Relaxed crystal structures

CoSiN2 (Pna21), relaxed in r2SCAN+rVV10:
{"group": "Pna2_1", "cell": {"a": 5.19, "b": 6.244, "c": 4.981}, "sites": [["Co", "4a", 0.083, 0.6254, 0.998], ["Si", "4a", 0.0744, 0.1255, 0.0028], ["N", "4a", 0.0577, 0.0988, 0.3512], ["N", "4a", 0.1042, 0.6501, 0.4078]]}

CoSiN2 (I-42d), relaxed in r2SCAN+rVV10:
{"group": "I-42d", "cell": {"a": 4.389, "c": 8.282}, "sites": [["Co", "4a", 0, 0, 0], ["Si", "4b", 0, 0, 0.5], ["N", "8d", 0.3007, 0.25, 0.125]]}

CoSiN2 (I-42d), relaxed in HSE06+D3:
{"group": "I-42d", "cell": {"a": 4.425, "c": 8.234}, "sites": [["Co", "4a", 0, 0, 0], ["Si", "4b", 0, 0, 0.5], ["N", "8d", 0.3053, 0.25, 0.125]]}

Cu2CoSiS4 (I-42m), relaxed in r2SCAN+rVV10:
{"group": "I-42m", "cell": {"a": 5.177, "c": 10.372}, "sites": [["Co", "2a", 0, 0, 0], ["Si", "2b", 0, 0, 0.5], ["Cu", "4d", 0, 0.5, 0.25], ["S", "8i", 0.2618, 0.2618, 0.1218]]}

CdCoS2 (Pna21), relaxed in r2SCAN+rVV10:
{"group": "Pna2_1", "cell": {"a": 6.722, "b": 7.86, "c": 6.419}, "sites": [["Cd", "4a", 0.0882, 0.6234, 0], ["Co", "4a", 0.0771, 0.1259, -0.0015], ["S", "4a", 0.0631, 0.107, 0.352], ["S", "4a", 0.1007, 0.643, 0.395]]}

CdCoS2 (I-42d), relaxed in r2SCAN+rVV10:
{"group": "I-42d", "cell": {"a": 5.589, "c": 10.814}, "sites": [["Co", "4a", 0, 0, 0], ["Cd", "4b", 0, 0, 0.5], ["S", "8d", 0.2092, 0.25, 0.125]]}

CdCoS2 (R-3m), relaxed in r2SCAN+rVV10:
{"group": "R-3m", "cell": {"a": 3.659, "c": 17.975}, "sites": [["Cd", "3a", 0, 0, 0], ["Co", "3b", 0, 0, 0.5], ["S", "6c", 0, 0, 0.2403]]}
